Relaxed surfaces of Al2Mg12Zn7 (P3)

Miller indices refer to the conventional cell with roughly a = 5.3 Å, c = 32.2 Å. A slab's termination, or an adsorbate's site, needn't be the most stable one. Unless it was free, the lattice is the bulk crystal's, which may come from another functional.

A (0001) slab (4 Al, 24 Mg and 14 Zn atoms), relaxed in r2SCAN with the first 30 atoms held:
42
Lattice="5.2812 0 0 -2.6406 4.5737 0 0 0 43.9507" pbc="T T F"
Zn 1.34 0.763 11.859
Zn 3.95 0.779 11.859
Zn 2.632 3.031 11.859
Mg 0 3.049 13.379
Zn 0 0 13.914
Mg 2.641 1.525 14.444
Zn 0.004 1.566 15.973
Zn -1.286 3.787 15.973
Zn 1.282 3.794 15.973
Mg 2.641 1.525 17.565
Al 0 0 18.083
Mg 0 3.049 18.6
Zn 1.355 0.786 20.192
Zn 3.923 0.781 20.192
Zn 2.644 3.007 20.192
Mg 0 3.049 21.724
Zn 0 0 22.248
Mg 2.641 1.525 22.785
Zn -0.007 1.541 24.307
Zn -1.303 3.809 24.307
Zn 1.31 3.797 24.307
Mg 2.641 1.525 25.949
Al 0 0 26.589
Mg 0 3.049 26.626
Mg 1.756 0.012 29.029
Mg 4.393 1.515 29.029
Mg 1.773 3.046 29.029
Mg 0 0 31.591
Mg 2.641 1.525 31.582
Al 0 3.049 31.606
Mg -0.833 1.524 7.1
Mg 1.737 3.09 7.1
Mg -0.904 4.533 7.1
Mg 2.641 1.525 9.518
Al 0 0 9.592
Mg 0 3.049 10.182
Mg -0.87 1.542 34.142
Mg 1.74 3.049 34.142
Mg -0.87 4.556 34.142
Mg 0 0 36.794
Mg 2.641 1.525 36.792
Mg 0 3.049 36.803

A (0001) slab (4 Al, 24 Mg and 14 Zn atoms), relaxed in r2SCAN with the first 30 atoms held:
42
Lattice="5.2812 0 0 -2.6406 4.5737 0 0 0 43.9385" pbc="T T F"
Al 0 0 12.217
Mg 2.641 1.525 12.173
Mg 0 3.049 12.844
Zn 1.34 0.763 14.489
Zn 3.95 0.779 14.489
Zn 2.632 3.031 14.489
Mg 0 3.049 16.009
Zn 0 0 16.544
Mg 2.641 1.525 17.074
Zn 0.004 1.566 18.603
Zn -1.286 3.787 18.603
Zn 1.282 3.794 18.603
Mg 2.641 1.525 20.195
Al 0 0 20.713
Mg 0 3.049 21.23
Zn 1.355 0.786 22.822
Zn 3.923 0.781 22.822
Zn 2.644 3.007 22.822
Mg 0 3.049 24.354
Zn 0 0 24.878
Mg 2.641 1.525 25.415
Zn -0.007 1.541 26.937
Zn -1.303 3.809 26.937
Zn 1.31 3.797 26.937
Mg 2.641 1.525 28.579
Al 0 0 29.219
Mg 0 3.049 29.256
Mg 1.756 0.012 31.658
Mg 4.393 1.515 31.658
Mg 1.773 3.046 31.658
Mg 0 0 7.104
Mg 2.641 1.525 7.106
Mg 0 3.049 7.117
Mg -0.839 1.528 9.777
Mg 1.737 3.083 9.777
Mg -0.898 4.537 9.777
Mg 0 0 34.203
Mg 2.641 1.525 34.201
Al 0 3.049 34.185
Mg -0.867 1.55 36.768
Mg 1.732 3.048 36.768
Mg -0.865 4.549 36.768

A (0001) slab with Cl added as an adsorbate (4 Al, 1 Cl, 24 Mg and 14 Zn atoms), relaxed in r2SCAN with the first 36 atoms held:
43
Lattice="5.2812 0 0 -2.6406 4.5737 0 0 0 43.9507" pbc="T T F"
Mg 0 0 5.907
Mg 2.641 1.525 5.909
Mg 0 3.049 5.898
Mg -0.87 1.542 8.559
Mg 1.74 3.049 8.559
Mg -0.87 4.556 8.559
Mg 0 0 11.11
Mg 2.641 1.525 11.119
Al 0 3.049 11.094
Mg 1.756 0.012 13.672
Mg 4.393 1.515 13.672
Mg 1.773 3.046 13.672
Al 0 0 16.112
Mg 0 3.049 16.074
Mg 2.641 1.525 16.751
Zn -0.007 1.541 18.394
Zn -1.303 3.809 18.394
Zn 1.31 3.797 18.394
Mg 2.641 1.525 19.915
Zn 0 0 20.452
Mg 0 3.049 20.977
Zn 1.355 0.786 22.509
Zn 3.923 0.781 22.509
Zn 2.644 3.007 22.509
Mg 0 3.049 24.1
Al 0 0 24.617
Mg 2.641 1.525 25.135
Zn 0.004 1.566 26.727
Zn -1.286 3.787 26.727
Zn 1.282 3.794 26.727
Mg 2.641 1.525 28.257
Zn 0 0 28.786
Mg 0 3.049 29.321
Zn 1.34 0.763 30.842
Zn 3.95 0.779 30.842
Zn 2.632 3.031 30.842
Mg 0 3.049 32.441
Al 0 0 33.137
Mg 2.641 1.525 33.167
Mg -0.827 1.557 35.532
Mg 1.706 3.079 35.532
Mg -0.879 4.511 35.532
Cl 0 0 37.355

A (0001) slab with Cl added as an adsorbate (4 Al, 1 Cl, 24 Mg and 14 Zn atoms), relaxed in r2SCAN with the first 36 atoms held:
43
Lattice="5.2812 0 0 -2.6406 4.5737 0 0 0 43.9507" pbc="T T F"
Mg 0 0 5.907
Mg 2.641 1.525 5.909
Mg 0 3.049 5.898
Mg -0.87 1.542 8.559
Mg 1.74 3.049 8.559
Mg -0.87 4.556 8.559
Mg 0 0 11.11
Mg 2.641 1.525 11.119
Al 0 3.049 11.094
Mg 1.756 0.012 13.672
Mg 4.393 1.515 13.672
Mg 1.773 3.046 13.672
Al 0 0 16.112
Mg 0 3.049 16.074
Mg 2.641 1.525 16.751
Zn -0.007 1.541 18.394
Zn -1.303 3.809 18.394
Zn 1.31 3.797 18.394
Mg 2.641 1.525 19.915
Zn 0 0 20.452
Mg 0 3.049 20.977
Zn 1.355 0.786 22.509
Zn 3.923 0.781 22.509
Zn 2.644 3.007 22.509
Mg 0 3.049 24.1
Al 0 0 24.617
Mg 2.641 1.525 25.135
Zn 0.004 1.566 26.727
Zn -1.286 3.787 26.727
Zn 1.282 3.794 26.727
Mg 2.641 1.525 28.257
Zn 0 0 28.786
Mg 0 3.049 29.321
Zn 1.34 0.763 30.842
Zn 3.95 0.779 30.842
Zn 2.632 3.031 30.842
Mg 0.017 3.054 32.498
Al 2.639 4.555 33.13
Mg 2.659 1.525 33.172
Mg -0.635 1.551 35.484
Mg 1.951 3.045 35.621
Mg -0.681 4.504 35.552
Cl 3.819 0.058 37.378

A (0001) slab with Cl added as an adsorbate (4 Al, 1 Cl, 24 Mg and 14 Zn atoms), relaxed in r2SCAN with the first 36 atoms held:
43
Lattice="5.2812 0 0 -2.6406 4.5737 0 0 0 43.9507" pbc="T T F"
Mg -0.832 1.525 5.854
Mg 1.736 3.09 5.854
Mg -0.904 4.532 5.854
Al 0 0 8.345
Mg 2.641 1.525 8.271
Mg 0 3.049 8.964
Zn 1.34 0.763 10.609
Zn 3.95 0.779 10.609
Zn 2.632 3.031 10.609
Mg 0 3.049 12.129
Zn 0 0 12.664
Mg 2.641 1.525 13.194
Zn 0.004 1.566 14.723
Zn -1.286 3.787 14.723
Zn 1.282 3.794 14.723
Mg 2.641 1.525 16.315
Al 0 0 16.833
Mg 0 3.049 17.35
Zn 1.355 0.786 18.942
Zn 3.923 0.781 18.942
Zn 2.644 3.007 18.942
Mg 0 3.049 20.474
Zn 0 0 20.998
Mg 2.641 1.525 21.535
Zn -0.007 1.541 23.057
Zn -1.303 3.809 23.057
Zn 1.31 3.797 23.057
Mg 2.641 1.525 24.699
Al 0 0 25.339
Mg 0 3.049 25.376
Mg 1.756 0.012 27.779
Mg 4.393 1.515 27.779
Mg 1.773 3.046 27.779
Mg 0 0 30.341
Mg 2.641 1.525 30.332
Al 0 3.049 30.356
Mg -0.879 1.549 32.908
Mg 1.736 3.058 32.923
Mg -0.877 4.567 32.909
Mg 5.258 0.019 35.53
Mg 2.616 1.541 35.533
Mg -0.032 3.066 35.539
Cl 1.723 3.073 37.395

A (0001) slab with OH added as an adsorbate (4 Al, 1 H, 24 Mg, 1 O and 14 Zn atoms), relaxed in r2SCAN with the first 36 atoms held:
44
Lattice="5.2812 0 0 -2.6406 4.5737 0 0 0 43.9507" pbc="T T F"
Mg 0 0 5.907
Mg 2.641 1.525 5.909
Mg 0 3.049 5.898
Mg -0.87 1.542 8.559
Mg 1.74 3.049 8.559
Mg -0.87 4.556 8.559
Mg 0 0 11.11
Mg 2.641 1.525 11.119
Al 0 3.049 11.094
Mg 1.756 0.012 13.672
Mg 4.393 1.515 13.672
Mg 1.773 3.046 13.672
Al 0 0 16.112
Mg 0 3.049 16.074
Mg 2.641 1.525 16.751
Zn -0.007 1.541 18.394
Zn -1.303 3.809 18.394
Zn 1.31 3.797 18.394
Mg 2.641 1.525 19.915
Zn 0 0 20.452
Mg 0 3.049 20.977
Zn 1.355 0.786 22.509
Zn 3.923 0.781 22.509
Zn 2.644 3.007 22.509
Mg 0 3.049 24.1
Al 0 0 24.617
Mg 2.641 1.525 25.135
Zn 0.004 1.566 26.727
Zn -1.286 3.787 26.727
Zn 1.282 3.794 26.727
Mg 2.641 1.525 28.257
Zn 0 0 28.786
Mg 0 3.049 29.321
Zn 1.34 0.763 30.842
Zn 3.95 0.779 30.842
Zn 2.632 3.031 30.842
Mg -0.001 3.048 32.474
Al 5.279 0.001 33.108
Mg 2.637 1.523 33.185
Mg 0.813 1.538 35.557
Mg -1.713 3.107 35.551
Mg 0.905 4.506 35.555
O 0 0.001 36.624
H -2.639 4.572 37.587

A (0001) slab with OH added as an adsorbate (4 Al, 1 H, 24 Mg, 1 O and 14 Zn atoms), relaxed in r2SCAN with the first 36 atoms held:
44
Lattice="5.2812 0 0 -2.6406 4.5737 0 0 0 43.9507" pbc="T T F"
Mg -0.832 1.525 5.854
Mg 1.736 3.09 5.854
Mg -0.904 4.532 5.854
Al 0 0 8.345
Mg 2.641 1.525 8.271
Mg 0 3.049 8.964
Zn 1.34 0.763 10.609
Zn 3.95 0.779 10.609
Zn 2.632 3.031 10.609
Mg 0 3.049 12.129
Zn 0 0 12.664
Mg 2.641 1.525 13.194
Zn 0.004 1.566 14.723
Zn -1.286 3.787 14.723
Zn 1.282 3.794 14.723
Mg 2.641 1.525 16.315
Al 0 0 16.833
Mg 0 3.049 17.35
Zn 1.355 0.786 18.942
Zn 3.923 0.781 18.942
Zn 2.644 3.007 18.942
Mg 0 3.049 20.474
Zn 0 0 20.998
Mg 2.641 1.525 21.535
Zn -0.007 1.541 23.057
Zn -1.303 3.809 23.057
Zn 1.31 3.797 23.057
Mg 2.641 1.525 24.699
Al 0 0 25.339
Mg 0 3.049 25.376
Mg 1.756 0.012 27.779
Mg 4.393 1.515 27.779
Mg 1.773 3.046 27.779
Mg 0 0 30.341
Mg 2.641 1.525 30.332
Al 0 3.049 30.356
Mg 1.715 3.06 32.896
Mg -0.891 1.552 32.975
Mg -0.894 4.564 32.979
Mg 5.239 0.013 35.573
Mg 2.598 1.548 35.577
Mg -0.039 3.066 35.589
O 1.719 3.069 36.625
H 1.727 3.072 37.588

A (0001) slab (4 Al, 24 Mg and 14 Zn atoms), relaxed in r2SCAN with the first 36 atoms held:
42
Lattice="5.2812 0 0 -2.6406 4.5737 0 0 0 43.9507" pbc="T T F"
Mg 0 0 5.907
Mg 2.641 1.525 5.909
Mg 0 3.049 5.898
Mg -0.87 1.542 8.559
Mg 1.74 3.049 8.559
Mg -0.87 4.556 8.559
Mg 0 0 11.11
Mg 2.641 1.525 11.119
Al 0 3.049 11.094
Mg 1.756 0.012 13.672
Mg 4.393 1.515 13.672
Mg 1.773 3.046 13.672
Al 0 0 16.112
Mg 0 3.049 16.074
Mg 2.641 1.525 16.751
Zn -0.007 1.541 18.394
Zn -1.303 3.809 18.394
Zn 1.31 3.797 18.394
Mg 2.641 1.525 19.915
Zn 0 0 20.452
Mg 0 3.049 20.977
Zn 1.355 0.786 22.509
Zn 3.923 0.781 22.509
Zn 2.644 3.007 22.509
Mg 0 3.049 24.1
Al 0 0 24.617
Mg 2.641 1.525 25.135
Zn 0.004 1.566 26.727
Zn -1.286 3.787 26.727
Zn 1.282 3.794 26.727
Mg 2.641 1.525 28.257
Zn 0 0 28.786
Mg 0 3.049 29.321
Zn 1.34 0.763 30.842
Zn 3.95 0.779 30.842
Zn 2.632 3.031 30.842
Mg 0 3.049 32.522
Al 0 0 33.124
Mg 2.641 1.525 33.184
Mg 0.828 1.524 35.579
Mg -1.734 3.095 35.579
Mg 0.907 4.528 35.579
